Relaxed structures from a DFT study of Al on Zn's site next to a vacancy of Zn in ZnO (P63mc)

They can include metastable forms and reference structures, such as a clean host or a free molecule. Learned potentials proposed many of the starting structures, and made any amorphous part.

The perfect supercell (150 O and 150 Zn atoms), relaxed in HSE06:
300
Lattice="16.2469 0 0 -8.1234 14.0702 0 0 0 15.663" pbc="T T T"
O -0.001 1.876 1.983
O 3.249 1.876 1.983
O 6.498 1.876 1.983
O 9.747 1.876 1.983
O 12.997 1.876 1.983
O -1.625 4.69 1.983
O 1.624 4.69 1.983
O 4.873 4.69 1.983
O 8.123 4.69 1.983
O 11.372 4.69 1.983
O -3.25 7.504 1.983
O -0.001 7.504 1.983
O 3.249 7.504 1.983
O 6.498 7.504 1.983
O 9.747 7.504 1.983
O -4.875 10.318 1.983
O -1.625 10.318 1.983
O 1.624 10.318 1.983
O 4.873 10.318 1.983
O 8.123 10.318 1.983
O -6.499 13.132 1.983
O -3.25 13.132 1.983
O -0.001 13.132 1.983
O 3.249 13.132 1.983
O 6.498 13.132 1.983
Zn 1.624 0.938 2.607
Zn 4.873 0.938 2.606
Zn 8.123 0.938 2.607
Zn 11.372 0.938 2.607
Zn 14.621 0.938 2.607
Zn -0.001 3.752 2.607
Zn 3.249 3.752 2.607
Zn 6.498 3.752 2.607
Zn 9.747 3.752 2.607
Zn 12.997 3.752 2.607
Zn -1.625 6.566 2.607
Zn 1.624 6.566 2.607
Zn 4.873 6.566 2.607
Zn 8.123 6.566 2.607
Zn 11.372 6.566 2.607
Zn -3.25 9.38 2.607
Zn 0 9.38 2.607
Zn 3.249 9.38 2.607
Zn 6.498 9.38 2.607
Zn 9.747 9.38 2.607
Zn -4.875 12.194 2.607
Zn -1.625 12.194 2.607
Zn 1.624 12.194 2.607
Zn 4.873 12.194 2.607
Zn 8.123 12.194 2.607
O 1.624 0.938 4.593
O 4.873 0.938 4.593
O 8.123 0.938 4.593
O 11.372 0.938 4.593
O 14.621 0.938 4.593
O -0.001 3.752 4.593
O 3.249 3.752 4.593
O 6.498 3.752 4.593
O 9.747 3.752 4.593
O 12.997 3.752 4.593
O -1.625 6.566 4.593
O 1.624 6.566 4.593
O 4.873 6.566 4.593
O 8.123 6.566 4.593
O 11.372 6.566 4.593
O -3.25 9.38 4.593
O -0.001 9.38 4.593
O 3.249 9.38 4.593
O 6.498 9.38 4.593
O 9.747 9.38 4.593
O -4.875 12.194 4.593
O -1.625 12.194 4.593
O 1.624 12.194 4.593
O 4.873 12.194 4.593
O 8.123 12.194 4.593
Zn -0.001 1.876 5.217
Zn 3.249 1.876 5.217
Zn 6.498 1.876 5.217
Zn 9.747 1.876 5.217
Zn 12.997 1.876 5.217
Zn -1.626 4.69 5.217
Zn 1.624 4.69 5.217
Zn 4.873 4.69 5.217
Zn 8.123 4.69 5.217
Zn 11.372 4.69 5.217
Zn -3.25 7.504 5.217
Zn -0.001 7.504 5.217
Zn 3.249 7.504 5.217
Zn 6.498 7.504 5.217
Zn 9.747 7.504 5.217
Zn -4.875 10.318 5.217
Zn -1.625 10.318 5.217
Zn 1.624 10.318 5.217
Zn 4.874 10.318 5.217
Zn 8.123 10.318 5.217
Zn -6.499 13.132 5.217
Zn -3.25 13.132 5.217
Zn 0 13.132 5.217
Zn 3.249 13.132 5.217
Zn 6.498 13.132 5.217
O -0.001 1.876 7.204
O 3.249 1.876 7.204
O 6.498 1.876 7.204
O 9.747 1.876 7.204
O 12.997 1.876 7.204
O -1.625 4.69 7.204
O 1.624 4.69 7.204
O 4.873 4.69 7.204
O 8.123 4.69 7.204
O 11.372 4.69 7.204
O -3.25 7.504 7.204
O -0.001 7.504 7.204
O 3.249 7.504 7.204
O 6.498 7.504 7.204
O 9.747 7.504 7.204
O -4.875 10.318 7.204
O -1.625 10.318 7.203
O 1.624 10.318 7.204
O 4.873 10.318 7.204
O 8.123 10.318 7.204
O -6.5 13.132 7.203
O -3.25 13.132 7.203
O -0.001 13.132 7.204
O 3.249 13.132 7.204
O 6.498 13.132 7.204
Zn 1.624 0.938 7.827
Zn 4.873 0.938 7.828
Zn 8.123 0.938 7.828
Zn 11.372 0.938 7.828
Zn 14.621 0.938 7.827
Zn -0.001 3.752 7.828
Zn 3.249 3.752 7.827
Zn 6.498 3.752 7.828
Zn 9.747 3.752 7.828
Zn 12.997 3.752 7.827
Zn -1.625 6.566 7.828
Zn 1.624 6.566 7.827
Zn 4.873 6.566 7.828
Zn 8.123 6.566 7.828
Zn 11.372 6.566 7.828
Zn -3.25 9.38 7.827
Zn -0.001 9.38 7.827
Zn 3.249 9.38 7.828
Zn 6.498 9.38 7.828
Zn 9.747 9.38 7.827
Zn -4.875 12.194 7.827
Zn -1.625 12.194 7.827
Zn 1.624 12.194 7.828
Zn 4.873 12.194 7.828
Zn 8.123 12.194 7.828
O 1.624 0.938 9.814
O 4.873 0.938 9.814
O 8.123 0.938 9.814
O 11.372 0.938 9.814
O 14.621 0.938 9.814
O -0.001 3.752 9.814
O 3.249 3.752 9.814
O 6.498 3.752 9.814
O 9.747 3.752 9.814
O 12.997 3.752 9.814
O -1.625 6.566 9.814
O 1.624 6.566 9.814
O 4.873 6.566 9.814
O 8.123 6.566 9.814
O 11.372 6.566 9.814
O -3.25 9.38 9.814
O -0.001 9.38 9.814
O 3.249 9.38 9.814
O 6.498 9.38 9.814
O 9.747 9.38 9.814
O -4.875 12.194 9.814
O -1.625 12.194 9.814
O 1.624 12.194 9.814
O 4.873 12.194 9.814
O 8.123 12.194 9.814
Zn -0.001 1.876 10.438
Zn 3.249 1.876 10.438
Zn 6.498 1.876 10.438
Zn 9.748 1.876 10.438
Zn 12.997 1.876 10.438
Zn -1.625 4.69 10.438
Zn 1.624 4.69 10.438
Zn 4.873 4.69 10.438
Zn 8.123 4.69 10.438
Zn 11.372 4.69 10.438
Zn -3.25 7.504 10.438
Zn -0.001 7.504 10.438
Zn 3.249 7.504 10.438
Zn 6.498 7.504 10.438
Zn 9.747 7.504 10.438
Zn -4.875 10.318 10.438
Zn -1.625 10.318 10.438
Zn 1.624 10.318 10.438
Zn 4.873 10.318 10.438
Zn 8.123 10.318 10.438
Zn -6.5 13.132 10.438
Zn -3.25 13.132 10.438
Zn -0.001 13.132 10.438
Zn 3.249 13.132 10.438
Zn 6.498 13.132 10.438
O -0.001 1.876 12.424
O 3.249 1.876 12.425
O 6.498 1.876 12.425
O 9.747 1.876 12.425
O 12.997 1.876 12.425
O -1.625 4.69 12.425
O 1.624 4.69 12.425
O 4.873 4.69 12.425
O 8.123 4.69 12.425
O 11.372 4.69 12.425
O -3.25 7.504 12.425
O -0.001 7.504 12.425
O 3.249 7.504 12.425
O 6.498 7.504 12.425
O 9.747 7.504 12.425
O -4.875 10.318 12.425
O -1.625 10.318 12.425
O 1.624 10.318 12.425
O 4.873 10.318 12.425
O 8.123 10.318 12.425
O -6.5 13.132 12.425
O -3.25 13.132 12.425
O -0.001 13.132 12.425
O 3.249 13.132 12.425
O 6.498 13.132 12.425
Zn 1.624 0.938 13.048
Zn 4.873 0.938 13.049
Zn 8.123 0.938 13.049
Zn 11.372 0.938 13.049
Zn 14.621 0.938 13.049
Zn -0.001 3.752 13.049
Zn 3.249 3.752 13.049
Zn 6.498 3.752 13.049
Zn 9.748 3.752 13.049
Zn 12.997 3.752 13.049
Zn -1.625 6.566 13.049
Zn 1.624 6.566 13.049
Zn 4.873 6.566 13.049
Zn 8.123 6.566 13.049
Zn 11.372 6.566 13.049
Zn -3.25 9.38 13.049
Zn -0.001 9.38 13.049
Zn 3.249 9.38 13.049
Zn 6.498 9.38 13.049
Zn 9.747 9.38 13.049
Zn -4.875 12.194 13.048
Zn -1.625 12.194 13.049
Zn 1.624 12.194 13.049
Zn 4.873 12.194 13.049
Zn 8.123 12.194 13.049
O 1.624 0.938 15.035
O 4.873 0.938 15.035
O 8.123 0.938 15.035
O 11.372 0.938 15.035
O 14.621 0.938 15.035
O -0.001 3.752 15.035
O 3.249 3.752 15.035
O 6.498 3.752 15.035
O 9.747 3.752 15.035
O 12.997 3.752 15.035
O -1.625 6.566 15.035
O 1.624 6.566 15.035
O 4.873 6.566 15.035
O 8.123 6.566 15.035
O 11.372 6.566 15.035
O -3.25 9.38 15.035
O -0.001 9.38 15.035
O 3.249 9.38 15.035
O 6.498 9.38 15.035
O 9.747 9.38 15.035
O -4.875 12.194 15.035
O -1.625 12.194 15.035
O 1.624 12.194 15.035
O 4.873 12.194 15.035
O 8.123 12.194 15.035
Zn -0.001 1.876 15.659
Zn 3.249 1.876 15.659
Zn 6.498 1.876 15.659
Zn 9.747 1.876 15.659
Zn 12.997 1.876 15.659
Zn -1.626 4.69 15.659
Zn 1.624 4.69 15.659
Zn 4.873 4.69 15.659
Zn 8.123 4.69 15.659
Zn 11.372 4.69 15.659
Zn -3.25 7.504 15.659
Zn -0.001 7.504 15.659
Zn 3.249 7.504 15.659
Zn 6.498 7.504 15.659
Zn 9.747 7.504 15.659
Zn -4.875 10.318 15.659
Zn -1.625 10.318 15.659
Zn 1.624 10.318 15.659
Zn 4.873 10.318 15.659
Zn 8.123 10.318 15.659
Zn -6.499 13.132 15.659
Zn -3.25 13.132 15.659
Zn 0 13.132 15.659
Zn 3.249 13.133 15.659
Zn 6.498 13.132 15.659

A periodic cell (1 Al, 150 O and 148 Zn atoms, charge +1, net moment 2 μB), relaxed in HSE06:
299
Lattice="16.2469 0 0 -8.1234 14.0702 0 0 0 15.663" pbc="T T T"
Al 0 1.892 0.025
Zn 3.236 1.882 0.011
Zn 13.01 1.882 0.011
Zn -1.599 4.655 -0.002
Zn 4.879 4.695 0.006
Zn 11.367 4.695 0.006
Zn -3.252 7.499 0.009
Zn -0.001 7.504 0.03
Zn 3.251 7.499 0.009
Zn -1.625 10.316 0
Zn 1.624 10.316 0
Zn -3.248 13.13 0.002
Zn 3.247 13.13 0.002
O -0.001 1.825 1.838
O 3.242 1.874 1.984
O 6.496 1.874 1.976
O 9.75 1.874 1.976
O 13.004 1.874 1.984
O -1.64 4.689 2
O 1.639 4.689 2
O 4.877 4.688 1.984
O 8.123 4.688 1.978
O 11.368 4.688 1.984
O -3.249 7.503 1.986
O -0.001 7.501 2
O 3.248 7.503 1.986
O 6.498 7.503 1.978
O 9.748 7.504 1.978
O -4.874 10.318 1.976
O -1.625 10.316 1.982
O 1.624 10.316 1.982
O 4.873 10.318 1.976
O 8.123 10.316 1.975
O -6.5 13.127 1.973
O -3.25 13.131 1.982
O -0.001 13.13 1.981
O 3.249 13.131 1.982
O 6.499 13.127 1.973
Zn 1.636 0.918 2.604
Zn 4.878 0.935 2.609
Zn 8.123 0.937 2.604
Zn 11.368 0.935 2.609
Zn 14.61 0.918 2.604
Zn 0 3.749 2.555
Zn 6.503 3.748 2.608
Zn 9.743 3.748 2.608
Zn 3.259 3.754 2.619
Zn 12.987 3.754 2.619
Zn -1.63 6.562 2.619
Zn 1.629 6.562 2.619
Zn 4.877 6.566 2.61
Zn 8.123 6.565 2.605
Zn 11.369 6.566 2.61
Zn -3.251 9.381 2.609
Zn -0.001 9.384 2.615
Zn 3.25 9.381 2.609
Zn 6.498 9.379 2.605
Zn 9.747 9.379 2.605
Zn -4.872 12.189 2.608
Zn -1.624 12.193 2.61
Zn 1.623 12.193 2.61
Zn 4.871 12.189 2.607
Zn 8.123 12.184 2.607
O -0.001 3.733 4.549
O 1.618 0.937 4.571
O 4.873 0.935 4.59
O 8.123 0.938 4.589
O 11.373 0.935 4.59
O 14.628 0.937 4.571
O 3.253 3.747 4.6
O 6.499 3.749 4.592
O 9.746 3.749 4.592
O 12.993 3.747 4.6
O -1.626 6.564 4.604
O 1.625 6.564 4.604
O 4.875 6.565 4.594
O 8.123 6.566 4.59
O 11.37 6.565 4.594
O -3.252 9.382 4.593
O -0.001 9.383 4.597
O 3.251 9.382 4.593
O 6.499 9.382 4.591
O 9.747 9.382 4.591
O -4.877 12.196 4.59
O -1.626 12.194 4.594
O 1.625 12.194 4.594
O 4.876 12.196 4.59
O 8.123 12.195 4.587
Zn -0.001 1.871 5.212
Zn 3.248 1.868 5.212
Zn 6.499 1.873 5.218
Zn 9.747 1.873 5.218
Zn 12.997 1.868 5.212
Zn -1.621 4.681 5.198
Zn 1.619 4.681 5.198
Zn 4.879 4.69 5.217
Zn 8.123 4.69 5.216
Zn 11.367 4.69 5.217
Zn -3.255 7.506 5.217
Zn -0.001 7.509 5.214
Zn 3.254 7.506 5.217
Zn 6.501 7.507 5.216
Zn 9.745 7.507 5.216
Zn -4.877 10.32 5.219
Zn -1.628 10.32 5.219
Zn 1.626 10.32 5.219
Zn 4.876 10.32 5.219
Zn 8.123 10.32 5.22
Zn -6.501 13.129 5.218
Zn -3.251 13.13 5.22
Zn -0.001 13.133 5.217
Zn 3.25 13.13 5.22
Zn 6.5 13.129 5.218
O -0.001 1.868 7.187
O 3.247 1.869 7.196
O 6.497 1.874 7.204
O 9.749 1.874 7.204
O 12.998 1.869 7.196
O -1.628 4.687 7.195
O 1.626 4.687 7.195
O 4.878 4.692 7.205
O 8.123 4.691 7.203
O 11.368 4.692 7.205
O -3.255 7.508 7.205
O -0.001 7.509 7.203
O 3.254 7.508 7.205
O 6.5 7.508 7.203
O 9.746 7.508 7.203
O -4.877 10.324 7.205
O -1.627 10.319 7.206
O 1.626 10.319 7.206
O 4.876 10.324 7.205
O 8.123 10.326 7.206
O -6.503 13.134 7.2
O -3.253 13.132 7.206
O -0.001 13.132 7.203
O 3.252 13.132 7.206
O 6.501 13.134 7.2
Zn 1.623 0.935 7.831
Zn 4.873 0.936 7.829
Zn 8.123 0.937 7.827
Zn 11.373 0.936 7.829
Zn 14.623 0.935 7.831
Zn -0.001 3.739 7.783
Zn 3.259 3.742 7.804
Zn 6.502 3.749 7.825
Zn 9.744 3.749 7.825
Zn 12.987 3.743 7.804
Zn -1.629 6.572 7.8
Zn 1.627 6.572 7.8
Zn 4.879 6.569 7.824
Zn 8.123 6.568 7.823
Zn 11.367 6.569 7.824
Zn -3.254 9.386 7.826
Zn -0.001 9.387 7.824
Zn 3.253 9.386 7.826
Zn 6.5 9.384 7.826
Zn 9.745 9.384 7.826
Zn -4.88 12.199 7.833
Zn -1.626 12.197 7.825
Zn 1.625 12.197 7.825
Zn 4.879 12.199 7.833
Zn 8.123 12.2 7.84
O 1.626 0.948 9.807
O 4.873 0.94 9.819
O 8.123 0.938 9.816
O 11.373 0.94 9.819
O 14.619 0.948 9.807
O 3.254 3.744 9.803
O 6.5 3.75 9.814
O 9.746 3.75 9.814
O 12.992 3.744 9.803
O -0.001 3.755 9.78
O -1.625 6.569 9.801
O 1.623 6.569 9.801
O 4.873 6.566 9.815
O 8.123 6.568 9.812
O 11.373 6.566 9.815
O -3.253 9.383 9.816
O -0.001 9.383 9.815
O 3.252 9.383 9.816
O 6.5 9.385 9.814
O 9.746 9.385 9.814
O -4.884 12.203 9.821
O -1.626 12.196 9.813
O 1.625 12.195 9.813
O 4.883 12.203 9.821
O 8.123 12.21 9.829
Zn -1.617 4.679 10.318
Zn 1.616 4.679 10.318
Zn 3.245 1.865 10.441
Zn 6.499 1.874 10.437
Zn 9.747 1.874 10.437
Zn 13 1.865 10.441
Zn 4.879 4.69 10.423
Zn 8.123 4.693 10.43
Zn 11.366 4.69 10.423
Zn -3.254 7.51 10.424
Zn -0.001 7.511 10.417
Zn 3.253 7.51 10.424
Zn 6.501 7.51 10.432
Zn 9.745 7.51 10.432
Zn -4.88 10.327 10.435
Zn -1.628 10.323 10.432
Zn 1.627 10.323 10.432
Zn 4.879 10.327 10.435
Zn 8.123 10.329 10.435
Zn -3.251 13.131 10.434
Zn -0.001 13.132 10.435
Zn 3.25 13.131 10.434
Zn -0.001 1.884 10.485
Zn -6.502 13.154 10.459
Zn 6.501 13.154 10.459
O -1.858 4.828 12.321
O 1.857 4.828 12.321
O -0.001 1.832 12.395
O 3.248 1.86 12.442
O 6.495 1.874 12.428
O 9.75 1.874 12.428
O 12.997 1.86 12.443
O 4.878 4.692 12.419
O 8.123 4.695 12.42
O 11.368 4.692 12.419
O -3.251 7.505 12.422
O -0.001 7.512 12.418
O 3.25 7.505 12.422
O 6.498 7.509 12.421
O 9.748 7.509 12.421
O -4.877 10.323 12.425
O -1.629 10.314 12.422
O 1.627 10.314 12.422
O 4.876 10.323 12.425
O 8.123 10.331 12.424
O -3.245 13.124 12.423
O -0.001 13.129 12.424
O 3.244 13.124 12.423
O -6.489 13.154 12.454
O 6.488 13.154 12.454
Zn 4.881 0.918 13.048
Zn 8.123 0.934 13.046
Zn 11.364 0.918 13.048
Zn 1.571 0.989 13.038
Zn 14.674 0.989 13.038
Zn 6.512 3.749 13.047
Zn 9.734 3.749 13.047
Zn 4.885 6.571 13.049
Zn 8.123 6.572 13.046
Zn 11.361 6.571 13.049
Zn -3.26 9.396 13.049
Zn -0.001 9.407 13.05
Zn 3.259 9.396 13.049
Zn 6.504 9.387 13.045
Zn 9.742 9.387 13.045
Zn -4.876 12.201 13.047
Zn -1.623 12.192 13.047
Zn 1.622 12.192 13.047
Zn 4.875 12.201 13.047
Zn 8.123 12.212 13.036
Zn 3.332 3.691 13.083
Zn 12.914 3.691 13.083
Zn -1.62 6.669 13.099
Zn 1.619 6.669 13.099
O 4.841 0.941 15.038
O 8.123 0.938 15.034
O 11.405 0.941 15.038
O 3.246 3.749 15.037
O 6.494 3.75 15.03
O 9.752 3.75 15.03
O 13 3.749 15.037
O -1.613 6.54 15.048
O 1.612 6.54 15.048
O 4.869 6.565 15.031
O 8.123 6.566 15.031
O 11.377 6.565 15.031
O -3.25 9.374 15.033
O -0.001 9.367 15.034
O 3.248 9.374 15.033
O 6.497 9.384 15.031
O 9.749 9.384 15.031
O -4.889 12.217 15.039
O -1.628 12.192 15.034
O 1.626 12.192 15.034
O 4.888 12.217 15.039
O 8.123 12.204 15.029
O 1.472 1.028 15.115
O 14.774 1.028 15.115
O -0.001 3.596 15.321
Zn 6.491 1.872 15.655
Zn 9.755 1.872 15.655
Zn 1.598 4.655 15.661
Zn 8.123 4.689 15.658
Zn 6.499 7.508 15.657
Zn 9.747 7.508 15.657
Zn -4.876 10.325 15.656
Zn 4.875 10.325 15.656
Zn 8.123 10.32 15.653
Zn -6.513 13.135 15.658
Zn -0.001 13.13 15.661
Zn 6.512 13.135 15.658

A periodic cell (1 Al, 150 O and 148 Zn atoms, net moment 1 μB), relaxed in HSE06:
299
Lattice="16.2469 0 0 -8.1234 14.0702 0 0 0 15.663" pbc="T T T"
Zn 6.498 1.86 0
Zn 9.751 1.887 0
Zn 12.989 1.898 0
Zn 4.871 4.683 0.003
Zn 11.367 4.697 -0.001
Zn -3.246 7.499 0
Zn 6.493 7.492 0.002
Zn 1.626 10.314 0.004
Zn 4.87 10.316 0.005
Zn 3.234 13.137 0
Zn 0.019 13.154 0.011
Zn 6.415 13.208 0.044
Zn 8.142 10.223 0.05
O -3.225 13.127 1.787
O -0.018 1.891 1.985
O 3.262 1.871 1.975
O 6.497 1.865 1.977
O 9.746 1.879 1.985
O 12.991 1.878 1.985
O -1.632 4.697 1.985
O 1.628 4.689 1.973
O 4.878 4.69 1.987
O 8.119 4.689 1.982
O 11.367 4.693 1.985
O -3.249 7.501 1.986
O 0 7.509 1.979
O 3.25 7.504 1.984
O 6.496 7.504 1.985
O 9.746 7.51 1.982
O -4.863 10.307 1.979
O -1.625 10.326 1.972
O 1.624 10.32 1.986
O 4.87 10.317 1.987
O 8.114 10.304 1.997
O 0.001 13.137 1.987
O 3.242 13.132 1.983
O 6.477 13.133 1.993
O -6.514 13.122 2.198
Zn -4.911 12.199 2.546
Zn 1.61 0.911 2.556
Zn 4.864 0.932 2.586
Zn 8.128 0.944 2.617
Zn 11.372 0.94 2.612
Zn 14.626 0.948 2.619
Zn 3.247 3.742 2.596
Zn 6.496 3.747 2.608
Zn -0.001 3.755 2.599
Zn 9.746 3.756 2.612
Zn 12.996 3.756 2.608
Zn -1.623 6.567 2.61
Zn 1.623 6.56 2.6
Zn 4.871 6.562 2.613
Zn 8.123 6.567 2.609
Zn 11.371 6.569 2.611
Zn -3.248 9.375 2.608
Zn -0.001 9.379 2.607
Zn 3.246 9.375 2.614
Zn 6.488 9.375 2.628
Zn 9.758 9.387 2.62
Zn -1.619 12.191 2.595
Zn 1.625 12.192 2.619
Zn 4.863 12.19 2.626
Zn 8.13 12.205 2.607
O 4.881 0.921 4.56
O 8.123 0.937 4.597
O 11.365 0.938 4.597
O 14.613 0.939 4.602
O 1.624 0.965 4.594
O 6.499 3.746 4.593
O -0.004 3.762 4.589
O 3.255 3.755 4.584
O 9.745 3.752 4.597
O 12.992 3.755 4.594
O -1.625 6.57 4.596
O 1.623 6.568 4.589
O 4.873 6.565 4.597
O 8.122 6.563 4.595
O 11.371 6.567 4.596
O -3.242 9.376 4.591
O -0.002 9.384 4.592
O 3.245 9.379 4.599
O 6.491 9.372 4.607
O 9.748 9.378 4.601
O -4.833 12.184 4.568
O -1.627 12.2 4.566
O 1.619 12.193 4.6
O 4.86 12.192 4.605
O 8.091 12.175 4.622
Zn -6.494 13.132 5.118
Zn 0.003 1.879 5.205
Zn 3.249 1.872 5.195
Zn 6.492 1.871 5.214
Zn 9.745 1.878 5.226
Zn 12.993 1.879 5.219
Zn -1.626 4.692 5.215
Zn 1.626 4.687 5.208
Zn 4.872 4.687 5.217
Zn 8.119 4.688 5.222
Zn 11.37 4.692 5.22
Zn -3.249 7.504 5.222
Zn 0.001 7.505 5.218
Zn 3.246 7.5 5.22
Zn 6.497 7.497 5.227
Zn 9.746 7.504 5.222
Zn -4.868 10.325 5.207
Zn -1.627 10.322 5.214
Zn 1.622 10.316 5.225
Zn 4.87 10.316 5.228
Zn 8.12 10.314 5.23
Zn -3.25 13.128 5.225
Zn -0.005 13.132 5.22
Zn 3.242 13.135 5.229
Zn 6.492 13.132 5.226
O -0.004 1.88 7.197
O 3.259 1.876 7.187
O 6.499 1.875 7.199
O 9.743 1.876 7.212
O 12.989 1.88 7.204
O -1.628 4.693 7.202
O 1.627 4.691 7.196
O 4.875 4.688 7.205
O 8.12 4.689 7.209
O 11.369 4.691 7.207
O -3.249 7.507 7.208
O 0.001 7.506 7.206
O 3.248 7.502 7.207
O 6.497 7.5 7.212
O 9.746 7.501 7.208
O -4.871 10.314 7.196
O -1.624 10.321 7.2
O 1.621 10.318 7.212
O 4.869 10.316 7.214
O 8.122 10.311 7.219
O -6.495 13.128 7.15
O -3.241 13.133 7.204
O -0.003 13.132 7.205
O 3.243 13.132 7.214
O 6.491 13.133 7.216
Zn 1.627 0.928 7.785
Zn 4.873 0.94 7.825
Zn 8.118 0.937 7.836
Zn 11.371 0.94 7.833
Zn 14.621 0.944 7.816
Zn 3.247 3.747 7.821
Zn 6.496 3.748 7.832
Zn 0.001 3.753 7.818
Zn 9.746 3.754 7.832
Zn 12.997 3.755 7.827
Zn -1.624 6.566 7.829
Zn 1.623 6.562 7.829
Zn 4.871 6.561 7.832
Zn 8.123 6.565 7.834
Zn 11.373 6.567 7.83
Zn -3.249 9.384 7.831
Zn -0.005 9.379 7.834
Zn 3.245 9.376 7.834
Zn 6.496 9.377 7.832
Zn 9.755 9.379 7.826
Zn -4.884 12.198 7.797
Zn -1.624 12.192 7.836
Zn 1.62 12.194 7.837
Zn 4.87 12.193 7.832
Zn 8.136 12.202 7.802
O 1.629 0.937 9.78
O 4.877 0.938 9.809
O 8.119 0.936 9.826
O 11.37 0.939 9.82
O 14.616 0.942 9.803
O 3.248 3.749 9.807
O 6.498 3.747 9.822
O 0.001 3.756 9.803
O 9.746 3.754 9.819
O 12.996 3.755 9.814
O -1.625 6.567 9.815
O 1.623 6.563 9.817
O 4.872 6.562 9.819
O 8.123 6.566 9.821
O 11.373 6.568 9.817
O -3.247 9.386 9.82
O -0.005 9.381 9.824
O 3.246 9.377 9.821
O 6.495 9.377 9.821
O 9.754 9.38 9.815
O -4.87 12.193 9.786
O -1.62 12.191 9.821
O 1.62 12.195 9.826
O 4.868 12.192 9.82
O 8.128 12.198 9.805
Zn 0.006 1.874 10.414
Zn 3.245 1.871 10.43
Zn 9.747 1.878 10.439
Zn 12.999 1.88 10.437
Zn -1.62 4.688 10.438
Zn 1.624 4.683 10.441
Zn 4.867 4.684 10.441
Zn 8.12 4.689 10.442
Zn 11.374 4.692 10.438
Zn -3.248 7.507 10.438
Zn 0 7.5 10.441
Zn 3.246 7.499 10.442
Zn 6.496 7.5 10.441
Zn 9.749 7.506 10.44
Zn -4.873 10.33 10.441
Zn 1.623 10.316 10.442
Zn 4.871 10.316 10.441
Zn 8.126 10.317 10.414
Zn -6.483 13.14 10.411
Zn -3.254 13.13 10.421
Zn 3.247 13.135 10.441
Zn 6.497 13.139 10.412
Zn 6.492 1.873 10.45
Zn -1.626 10.319 10.454
Zn -0.004 13.132 10.451
O -0.007 1.872 12.387
O 3.268 1.863 12.412
O 6.489 1.868 12.447
O 9.746 1.878 12.427
O 12.993 1.88 12.423
O -1.622 4.69 12.422
O 1.628 4.679 12.427
O 4.869 4.685 12.427
O 8.118 4.689 12.431
O 11.371 4.694 12.425
O -3.248 7.51 12.423
O 0.002 7.505 12.429
O 3.247 7.501 12.429
O 6.497 7.503 12.43
O 9.747 7.509 12.43
O -4.877 10.335 12.426
O 1.625 10.317 12.43
O 4.874 10.319 12.431
O 8.124 10.319 12.413
O -6.479 13.123 12.402
O -3.242 13.136 12.402
O -0.008 13.127 12.448
O 3.247 13.134 12.431
O 6.498 13.137 12.409
O -1.625 10.333 12.451
Zn 8.148 12.214 12.935
Zn 4.863 0.922 13.039
Zn 8.127 0.942 13.049
Zn 14.63 0.951 13.038
Zn 6.492 3.753 13.05
Zn 9.749 3.756 13.049
Zn 13.001 3.757 13.047
Zn -1.625 6.563 13.049
Zn 4.87 6.558 13.049
Zn 11.377 6.57 13.046
Zn 6.5 9.379 13.041
Zn 9.756 9.387 13.039
Zn -1.642 12.206 13.049
Zn 1.626 12.19 13.048
Zn 4.877 12.199 13.041
Zn 1.619 0.929 13.082
Zn 11.375 0.943 13.05
Zn 0.001 3.731 13.055
Zn 3.245 3.728 13.06
Zn 1.623 6.552 13.052
Zn 8.124 6.567 13.051
Zn -3.262 9.386 13.055
Zn 0.001 9.377 13.051
Zn 3.25 9.375 13.051
Zn -4.873 12.215 13.102
O 7.873 12.056 14.933
O 8.126 0.943 15.036
O 11.367 0.939 15.038
O 14.601 0.954 15.026
O 1.606 1.07 14.97
O 3.28 3.726 15.042
O 6.492 3.724 15.04
O -0.018 3.773 15.032
O 9.742 3.757 15.035
O 12.987 3.765 15.033
O -1.623 6.573 15.033
O 1.626 6.559 15.038
O 4.876 6.562 15.036
O 8.126 6.57 15.04
O 11.372 6.57 15.033
O -3.236 9.362 15.035
O -0.011 9.402 15.04
O 3.25 9.379 15.039
O 6.501 9.38 15.035
O 9.772 9.4 15.034
O -4.53 12.157 15.014
O 1.608 12.193 15.038
O 4.864 12.194 15.034
O 4.897 0.75 15.087
O -1.705 12.293 15.101
Zn 1.632 4.658 15.644
Al -3.227 13.11 15.647
Zn 3.196 1.81 15.658
Zn 0.025 1.859 15.655
Zn -1.625 4.696 15.661
Zn 8.115 4.687 15.66
Zn 0.001 7.505 15.655
Zn 3.247 7.495 15.661
Zn 9.76 7.508 15.661
Zn -1.643 10.32 15.654
Zn -4.853 10.359 15.66
